Relaxed structures from a DFT study of V on Ir's site at the coherent twin boundary on (111) in Ir (Fm-3m)

They can include metastable forms and reference structures, such as a clean host or a free molecule. Learned potentials proposed many of the starting structures, and made any amorphous part.

A guest at one site (Ir191V), relaxed in r2SCAN:
192
Lattice="8.1569 -4.7094 0 0 9.4187 0 0 0 35.5277" pbc="T T T"
Ir 4.078 -2.355 -0.003
Ir 6.816 -2.387 -0.003
V 0 0 -0.003
Ir 2.682 0 -0.003
Ir 5.438 0 -0.003
Ir 1.341 2.323 -0.003
Ir 4.078 2.355 -0.003
Ir 6.816 2.387 -0.003
Ir 0 4.709 -0.003
Ir 2.719 4.709 -0.003
Ir 5.475 4.709 -0.003
Ir 1.341 7.096 -0.003
Ir 5.439 -3.14 2.211
Ir 1.344 -0.776 2.19
Ir 4.076 -0.788 2.212
Ir 6.801 -0.785 2.212
Ir 0 1.551 2.19
Ir 2.718 1.569 2.211
Ir 5.437 1.573 2.212
Ir 1.356 3.924 2.212
Ir 4.08 3.922 2.212
Ir 6.813 3.934 2.19
Ir 0 6.281 2.211
Ir 2.72 6.282 2.212
Ir 6.8 -3.926 4.432
Ir 5.442 -1.572 4.435
Ir 1.357 0.783 4.432
Ir 4.075 0.783 4.435
Ir 6.797 0.789 4.435
Ir 2.715 3.138 4.435
Ir 1.36 5.498 4.435
Ir 4.082 5.492 4.435
Ir 0 7.852 4.432
Ir 2.727 -1.574 4.452
Ir 0 3.149 4.452
Ir 5.43 3.135 4.452
Ir 4.079 -2.355 6.645
Ir 6.797 -2.355 6.648
Ir 0 0 6.641
Ir 2.719 0 6.648
Ir 5.438 0 6.646
Ir 1.36 2.354 6.648
Ir 4.078 2.354 6.645
Ir 6.798 2.355 6.648
Ir 0 4.71 6.645
Ir 2.719 4.709 6.646
Ir 5.438 4.71 6.648
Ir 1.359 7.064 6.648
Ir 5.437 -3.139 8.874
Ir 1.359 -0.784 8.875
Ir 4.077 -0.785 8.877
Ir 6.798 -0.785 8.877
Ir 0 1.569 8.875
Ir 2.72 1.57 8.874
Ir 5.438 1.571 8.877
Ir 1.359 3.924 8.877
Ir 4.079 3.924 8.877
Ir 6.798 3.925 8.875
Ir 0 6.278 8.874
Ir 2.719 6.28 8.877
Ir 4.078 -2.354 11.106
Ir 6.797 -2.354 11.106
Ir 0 0 11.106
Ir 2.719 0 11.106
Ir 5.438 0 11.105
Ir 1.359 2.355 11.106
Ir 4.079 2.355 11.106
Ir 6.797 2.355 11.106
Ir 0 4.709 11.106
Ir 2.719 4.709 11.105
Ir 5.438 4.709 11.106
Ir 1.36 7.064 11.106
Ir 6.797 -3.924 13.315
Ir 2.719 -1.57 13.317
Ir 5.438 -1.57 13.315
Ir 1.36 0.785 13.315
Ir 4.079 0.785 13.315
Ir 6.797 0.785 13.315
Ir 0 3.14 13.317
Ir 2.719 3.14 13.315
Ir 5.438 3.139 13.317
Ir 1.359 5.494 13.315
Ir 4.078 5.494 13.315
Ir 0 7.849 13.315
Ir 5.438 -3.14 15.54
Ir 1.359 -0.785 15.539
Ir 4.079 -0.785 15.539
Ir 6.797 -0.785 15.539
Ir 0 1.57 15.539
Ir 2.719 1.57 15.54
Ir 5.438 1.57 15.539
Ir 1.359 3.925 15.539
Ir 4.078 3.924 15.539
Ir 6.798 3.925 15.539
Ir 0 6.28 15.54
Ir 2.719 6.279 15.539
Ir 4.078 -2.355 17.76
Ir 6.797 -2.354 17.76
Ir 0 0 17.76
Ir 2.719 0 17.76
Ir 5.438 0 17.76
Ir 1.36 2.355 17.76
Ir 4.078 2.355 17.76
Ir 6.797 2.354 17.76
Ir 0 4.709 17.76
Ir 2.719 4.709 17.76
Ir 5.438 4.709 17.76
Ir 1.36 7.064 17.76
Ir 6.798 -3.925 19.981
Ir 2.719 -1.57 19.981
Ir 5.438 -1.57 19.981
Ir 1.359 0.785 19.981
Ir 4.079 0.785 19.981
Ir 6.797 0.785 19.981
Ir 0 3.139 19.981
Ir 2.719 3.14 19.981
Ir 5.438 3.14 19.981
Ir 1.359 5.494 19.981
Ir 4.078 5.494 19.981
Ir 0 7.849 19.981
Ir 5.438 -3.139 22.204
Ir 1.36 -0.785 22.206
Ir 4.079 -0.785 22.206
Ir 6.797 -0.785 22.206
Ir 0 1.57 22.206
Ir 2.719 1.57 22.204
Ir 5.438 1.57 22.206
Ir 1.359 3.925 22.206
Ir 4.078 3.924 22.206
Ir 6.797 3.924 22.206
Ir 0 6.279 22.204
Ir 2.719 6.279 22.206
Ir 4.079 -2.355 24.415
Ir 6.797 -2.355 24.415
Ir 0 0 24.414
Ir 2.719 0 24.415
Ir 5.438 0 24.416
Ir 1.36 2.355 24.415
Ir 4.078 2.354 24.415
Ir 6.797 2.354 24.415
Ir 0 4.71 24.415
Ir 2.719 4.709 24.416
Ir 5.438 4.71 24.415
Ir 1.359 7.064 24.415
Ir 6.798 -3.925 26.646
Ir 2.72 -1.57 26.647
Ir 5.438 -1.571 26.643
Ir 1.359 0.784 26.646
Ir 4.077 0.785 26.643
Ir 6.798 0.785 26.643
Ir 0 3.141 26.647
Ir 2.719 3.139 26.643
Ir 5.437 3.139 26.647
Ir 1.359 5.495 26.643
Ir 4.079 5.495 26.643
Ir 0 7.85 26.646
Ir 4.078 -2.354 28.876
Ir 6.798 -2.355 28.873
Ir 0 0 28.88
Ir 2.719 0 28.873
Ir 5.438 0 28.874
Ir 1.359 2.355 28.873
Ir 4.079 2.355 28.876
Ir 6.797 2.355 28.873
Ir 0 4.709 28.876
Ir 2.719 4.709 28.874
Ir 5.438 4.709 28.873
Ir 1.36 7.065 28.873
Ir 5.43 -3.135 31.069
Ir 1.357 -0.783 31.088
Ir 4.075 -0.783 31.086
Ir 6.797 -0.789 31.086
Ir 0 1.566 31.088
Ir 2.727 1.574 31.069
Ir 5.442 1.572 31.086
Ir 1.36 3.92 31.086
Ir 4.082 3.927 31.086
Ir 6.8 3.926 31.088
Ir 0 6.27 31.069
Ir 2.715 6.281 31.086
Ir 6.813 -3.934 33.331
Ir 2.718 -1.569 33.31
Ir 5.437 -1.573 33.309
Ir 1.344 0.776 33.331
Ir 4.076 0.788 33.309
Ir 6.801 0.785 33.309
Ir 0 3.138 33.31
Ir 2.72 3.137 33.309
Ir 5.439 3.14 33.31
Ir 1.356 5.495 33.309
Ir 4.08 5.497 33.309
Ir 0 7.867 33.331
